Relaxed structures from a DFT study of Mg on Co's site at the basal ⟨a⟩ edge dislocation in Co (P63/mmc)

They can include metastable forms and reference structures, such as a clean host or a free molecule. Learned potentials proposed many of the starting structures, and made any amorphous part.

The defect in the perfect supercell (Co255Mg, net moment 420.5 μB), relaxed in RPBE with the first 22 atoms held:
256
Lattice="20.1267 0 0 10.0633 16.312 0 0 0 8.7151" pbc="T T T"
Co 8.805 6.117 0.726
Co 11.321 6.117 0.726
Co 18.869 10.195 0.726
Co 21.385 10.195 0.726
Co 10.063 0 1.453
Co 10.063 4.078 1.453
Co 20.127 12.234 1.453
Co 10.063 2.039 2.905
Co 10.063 6.117 2.905
Co 20.127 10.195 2.905
Co 20.126 14.273 2.905
Co 8.805 6.117 5.084
Co 11.321 6.117 5.084
Co 18.869 10.195 5.084
Co 21.385 10.195 5.084
Co 10.063 0 5.81
Co 10.063 4.078 5.81
Co 20.127 12.234 5.81
Co 10.063 2.039 7.263
Co 10.063 6.117 7.263
Co 20.127 10.195 7.263
Co 20.126 14.273 7.263
Co 3.79 2.047 0.726
Co 6.296 2.041 0.727
Co 8.808 2.04 0.726
Co 11.32 2.04 0.726
Co 13.832 2.041 0.727
Co 16.338 2.047 0.726
Co 18.838 2.111 0.717
Co 21.417 2.111 0.717
Co 3.777 6.122 0.727
Co 6.291 6.117 0.727
Co 13.836 6.118 0.727
Co 16.35 6.122 0.727
Co 18.866 6.125 0.729
Co 21.388 6.125 0.728
Co 6.287 10.19 0.727
Co 8.803 10.187 0.728
Co 11.324 10.187 0.729
Co 13.84 10.19 0.727
Co 16.355 10.194 0.727
Co 23.9 10.195 0.727
Co 8.775 14.201 0.717
Co 11.353 14.202 0.717
Co 13.853 14.265 0.726
Co 16.36 14.271 0.727
Co 18.872 14.272 0.726
Co 21.383 14.272 0.726
Co 23.895 14.272 0.726
Co 26.402 14.265 0.726
Co 2.585 -0.001 1.442
Co 17.539 0 1.442
Mg -0.001 0 1.457
Co 5.047 0 1.452
Co 7.556 0 1.452
Co 12.569 0 1.452
Co 15.077 0 1.452
Co 2.523 4.088 1.457
Co 5.035 4.082 1.453
Co 7.549 4.079 1.452
Co 12.576 4.079 1.452
Co 15.089 4.082 1.452
Co 17.601 4.088 1.457
Co 20.126 4.1 1.455
Co 5.03 8.156 1.454
Co 7.545 8.153 1.453
Co 10.062 8.152 1.453
Co 12.578 8.153 1.453
Co 15.093 8.156 1.454
Co 17.609 8.158 1.453
Co 20.125 8.159 1.453
Co 22.642 8.158 1.453
Co 10.062 12.211 1.455
Co 12.586 12.223 1.457
Co 15.099 12.23 1.453
Co 17.612 12.233 1.452
Co 22.64 12.233 1.452
Co 25.152 12.23 1.453
Co 27.664 12.224 1.457
Co 2.506 2.026 2.904
Co 5.032 2.041 2.905
Co 7.55 2.039 2.905
Co 12.578 2.04 2.905
Co 15.095 2.042 2.905
Co 17.621 2.026 2.904
Co 20.127 2.109 2.946
Co 5.032 6.117 2.906
Co 7.548 6.115 2.906
Co 12.579 6.115 2.906
Co 15.095 6.117 2.907
Co 17.61 6.128 2.909
Co 20.127 6.125 2.912
Co 22.644 6.128 2.908
Co 7.547 10.184 2.908
Co 10.064 10.187 2.911
Co 12.581 10.184 2.908
Co 15.095 10.195 2.906
Co 17.611 10.197 2.906
Co 22.643 10.197 2.906
Co 25.159 10.195 2.906
Co 10.064 14.202 2.947
Co 12.57 14.286 2.904
Co 15.096 14.27 2.905
Co 17.613 14.272 2.905
Co 22.641 14.273 2.905
Co 25.159 14.271 2.905
Co 27.685 14.286 2.904
Co 3.789 0 3.634
Co 6.295 -0.001 3.63
Co 8.807 0 3.632
Co 11.318 0 3.631
Co 13.829 0 3.63
Co 16.335 0 3.634
Co 3.773 4.077 3.631
Co 6.29 4.077 3.631
Co 8.805 4.078 3.631
Co 11.319 4.078 3.631
Co 13.834 4.078 3.631
Co 16.351 4.078 3.63
Co 18.861 4.087 3.638
Co 21.39 4.087 3.639
Co 6.287 8.153 3.632
Co 8.803 8.153 3.632
Co 11.32 8.153 3.632
Co 13.837 8.153 3.631
Co 16.35 8.159 3.632
Co 18.866 8.158 3.632
Co 21.384 8.158 3.632
Co 23.9 8.159 3.632
Co 8.798 12.224 3.639
Co 11.326 12.224 3.639
Co 13.836 12.234 3.63
Co 16.353 12.234 3.631
Co 18.869 12.234 3.631
Co 21.383 12.234 3.631
Co 23.898 12.234 3.631
Co 26.415 12.234 3.63
Co 1.281 -0.001 3.697
Co 18.843 0 3.697
Co 3.776 2.042 5.081
Co 6.293 2.039 5.083
Co 8.807 2.039 5.084
Co 11.321 2.039 5.083
Co 13.835 2.039 5.083
Co 16.352 2.042 5.082
Co 18.868 2.048 5.106
Co 21.387 2.048 5.106
Co 3.775 6.119 5.084
Co 6.29 6.116 5.084
Co 13.837 6.116 5.084
Co 16.352 6.119 5.084
Co 18.87 6.122 5.09
Co 21.384 6.122 5.09
Co 6.289 10.193 5.084
Co 8.806 10.19 5.09
Co 11.321 10.19 5.09
Co 13.839 10.193 5.084
Co 16.354 10.196 5.085
Co 23.9 10.196 5.084
Co 8.805 14.264 5.106
Co 11.324 14.264 5.107
Co 13.839 14.27 5.081
Co 16.356 14.273 5.083
Co 18.871 14.273 5.084
Co 21.384 14.273 5.083
Co 23.899 14.273 5.082
Co 26.416 14.27 5.081
Co -0.001 0 5.824
Co 2.529 0 5.814
Co 5.039 0 5.809
Co 7.551 0 5.809
Co 12.573 0 5.809
Co 15.086 0 5.809
Co 17.595 0 5.814
Co 2.519 4.085 5.812
Co 5.032 4.079 5.809
Co 7.548 4.077 5.809
Co 12.577 4.078 5.809
Co 15.092 4.079 5.809
Co 17.605 4.085 5.812
Co 20.125 4.083 5.816
Co 5.03 8.156 5.81
Co 7.545 8.153 5.81
Co 10.062 8.152 5.809
Co 12.579 8.153 5.809
Co 15.093 8.156 5.81
Co 17.608 8.158 5.81
Co 20.125 8.159 5.809
Co 22.642 8.158 5.81
Co 7.542 12.226 5.812
Co 10.062 12.229 5.816
Co 12.582 12.226 5.812
Co 15.096 12.233 5.809
Co 17.611 12.234 5.809
Co 22.641 12.234 5.809
Co 25.155 12.233 5.809
Co 2.531 2.047 7.262
Co 5.039 2.043 7.261
Co 7.551 2.04 7.262
Co 12.576 2.04 7.262
Co 15.088 2.043 7.261
Co 17.597 2.048 7.262
Co 20.127 2.029 7.289
Co 5.034 6.118 7.262
Co 7.548 6.116 7.263
Co 12.579 6.116 7.263
Co 15.093 6.118 7.262
Co 17.608 6.124 7.265
Co 20.127 6.129 7.267
Co 22.646 6.124 7.265
Co 7.545 10.188 7.264
Co 10.064 10.183 7.267
Co 12.583 10.188 7.265
Co 15.097 10.194 7.262
Co 17.612 10.196 7.263
Co 22.642 10.196 7.263
Co 25.157 10.194 7.262
Co 10.064 14.283 7.288
Co 12.594 14.265 7.262
Co 15.103 14.269 7.261
Co 17.615 14.272 7.262
Co 22.639 14.273 7.262
Co 25.152 14.269 7.261
Co 27.66 14.265 7.262
Co 1.306 0 7.947
Co 18.818 0 7.947
Co 3.799 0 7.985
Co 6.298 0 7.987
Co 8.808 0 7.988
Co 11.317 0 7.988
Co 13.826 0 7.987
Co 16.326 0 7.985
Co 3.776 4.084 7.99
Co 6.291 4.079 7.988
Co 8.805 4.078 7.988
Co 11.319 4.078 7.988
Co 13.833 4.079 7.988
Co 16.348 4.085 7.99
Co 18.865 4.089 7.985
Co 21.386 4.089 7.985
Co 6.287 8.154 7.989
Co 8.803 8.153 7.988
Co 11.32 8.152 7.988
Co 13.836 8.154 7.989
Co 16.351 8.157 7.989
Co 18.867 8.159 7.988
Co 21.384 8.159 7.988
Co 23.9 8.158 7.989
Co 8.801 12.223 7.985
Co 11.322 12.223 7.985
Co 13.84 12.227 7.99
Co 16.354 12.232 7.988
Co 18.869 12.233 7.988
Co 21.383 12.233 7.988
Co 23.897 12.232 7.988
Co 26.411 12.227 7.99
